Relaxed crystal structures

TlB3O6 (C2), relaxed in r2SCAN+rVV10:
{"group": "C2", "cell": {"a": 6.27, "b": 5.844, "c": 6.522, "beta": 102.36}, "sites": [["Tl", "2a", 0, 0, 0], ["B", "2b", 0, 0.7898, 0.5], ["B", "4c", 0.2249, 0.1206, 0.6968], ["O", "4c", 0.0811, -0.0627, 0.6852], ["O", "4c", 0.1741, 0.65, 0.4615], ["O", "4c", 0.2361, 0.2415, 0.8806]]}

AlB3O6 (P-31m), relaxed in r2SCAN+rVV10:
{"group": "P-31m", "cell": {"a": 4.446, "c": 8.762}, "sites": [["Al", "2c", "1/3", "2/3", 0], ["O", "6k", 0.3415, 0, 0.1234], ["B", "6k", 0.3312, 0, 0.2799], ["O", "6k", 0.6697, 0, 0.3409]]}

AlB3O6 (P21/c), relaxed in r2SCAN+rVV10:
{"group": "P2_1/a", "cell": {"a": 4.763, "b": 9.013, "c": 8.953, "beta": 109.15}, "sites": [["Al", "4e", 0.0237, 0.3379, -0.0055], ["O", "4e", 0.4325, 0.0103, 0.1172], ["O", "4e", 0.9158, 0.183, 0.1235], ["O", "4e", 0.3592, 0.7005, 0.1337], ["B", "4e", 0.52, 0.0577, 0.2722], ["B", "4e", 0.0177, 0.115, 0.2697], ["B", "4e", 0.4481, 0.7313, 0.2934], ["O", "4e", 0.3121, 0.0823, 0.344], ["O", "4e", 0.8178, 0.0822, 0.3473], ["O", "4e", 0.2434, 0.742, 0.3711]]}

AlB3O6 (P-1), relaxed in r2SCAN+rVV10:
{"group": "P-1", "cell": {"a": 4.761, "b": 9.015, "c": 9.022, "alpha": 71.1, "beta": 93.64, "gamma": 89.9}, "sites": [["Al", "2i", 0.0229, 0.3396, -0.0051], ["Al", "2i", 0.5234, 0.1636, -0.0048], ["O", "2i", 0.374, -0.0284, 0.1171], ["O", "2i", 0.8741, 0.4526, 0.1171], ["O", "2i", 0.8515, 0.1432, 0.1232], ["O", "2i", 0.3516, 0.2768, 0.1228], ["O", "2i", 0.2983, 0.6568, 0.1317], ["O", "2i", 0.798, 0.7583, 0.1312], ["B", "2i", 0.3827, -0.03, 0.271], ["B", "2i", 0.8838, 0.3542, 0.2708], ["B", "2i", 0.8809, 0.0285, 0.2686], ["B", "2i", 0.382, 0.2972, 0.2682], ["B", "2i", 0.3094, 0.6383, 0.2898], ["B", "2i", 0.8093, 0.6765, 0.2898], ["O", "2i", 0.1388, -0.028, 0.3422], ["O", "2i", 0.6404, 0.3049, 0.3416], ["O", "2i", 0.6426, -0.029, 0.3461], ["O", "2i", 0.1441, 0.3049, 0.3457], ["O", "2i", 0.0669, 0.6267, 0.3668], ["O", "2i", 0.5664, 0.6398, 0.3668]]}

AlB3O6 (P-1), relaxed in r2SCAN:
{"group": "P-1", "cell": {"a": 4.765, "b": 9.084, "c": 9.268, "alpha": 71.71, "beta": 93.77, "gamma": 89.94}, "sites": [["Al", "2i", 0.0271, 0.3402, -0.0056], ["Al", "2i", 0.5274, 0.1633, -0.0054], ["O", "2i", 0.3766, -0.0255, 0.1135], ["O", "2i", 0.8768, 0.4529, 0.1135], ["O", "2i", 0.855, 0.1449, 0.1192], ["O", "2i", 0.355, 0.2787, 0.119], ["O", "2i", 0.2918, 0.6607, 0.1289], ["O", "2i", 0.7916, 0.7569, 0.1287], ["B", "2i", 0.3868, -0.0255, 0.2627], ["B", "2i", 0.8874, 0.3571, 0.2627], ["B", "2i", 0.8851, 0.0325, 0.2602], ["B", "2i", 0.3857, 0.3007, 0.26], ["B", "2i", 0.3027, 0.642, 0.2828], ["B", "2i", 0.8026, 0.6783, 0.2828], ["O", "2i", 0.1434, -0.0225, 0.3317], ["O", "2i", 0.6442, 0.3093, 0.3315], ["O", "2i", 0.6474, -0.0241, 0.3353], ["O", "2i", 0.1481, 0.3094, 0.3352], ["O", "2i", 0.0601, 0.629, 0.3577], ["O", "2i", 0.5598, 0.6442, 0.3577]]}

AlB3O6 (P21), relaxed in r2SCAN+rVV10:
{"group": "P2_1", "cell": {"a": 4.792, "b": 4.264, "c": 8.341, "beta": 90.14}, "sites": [["Al", "2a", 0.1464, 0.29, 0.1567], ["B", "2a", 0.1869, 0.2861, 0.8088], ["B", "2a", 0.6727, 0.2929, 0.6497], ["B", "2a", 0.6388, 0.2776, 0.3434], ["O", "2a", 0.2352, 0.1963, 0.9668], ["O", "2a", 0.7459, 0.2218, 0.4945], ["O", "2a", 0.1106, 0.6744, 0.2332], ["O", "2a", 0.1793, 0.6285, 0.7811], ["O", "2a", 0.6356, 0.6289, 0.6894], ["O", "2a", 0.6047, 0.6273, 0.3012]]}

AlB3O6 (C2/c), relaxed in r2SCAN+rVV10:
{"group": "C2/c", "cell": {"a": 16.816, "b": 9.021, "c": 4.755, "beta": 93.49}, "sites": [["Al", "4e", 0, 0.0829, 0.25], ["Al", "4e", 0, 0.4087, 0.25], ["O", "8f", 0.0594, 0.7546, 0.6185], ["O", "8f", 0.0639, 0.9371, 0.0809], ["O", "8f", 0.0649, 0.4448, 0.5696], ["B", "8f", 0.1372, 0.8038, 0.6195], ["B", "8f", 0.1368, 0.8653, 0.1145], ["B", "8f", 0.1447, 0.4791, 0.5777], ["O", "8f", 0.1721, 0.8303, 0.3727], ["O", "8f", 0.176, 0.8318, 0.8764], ["O", "8f", 0.1839, 0.4932, 0.3338]]}
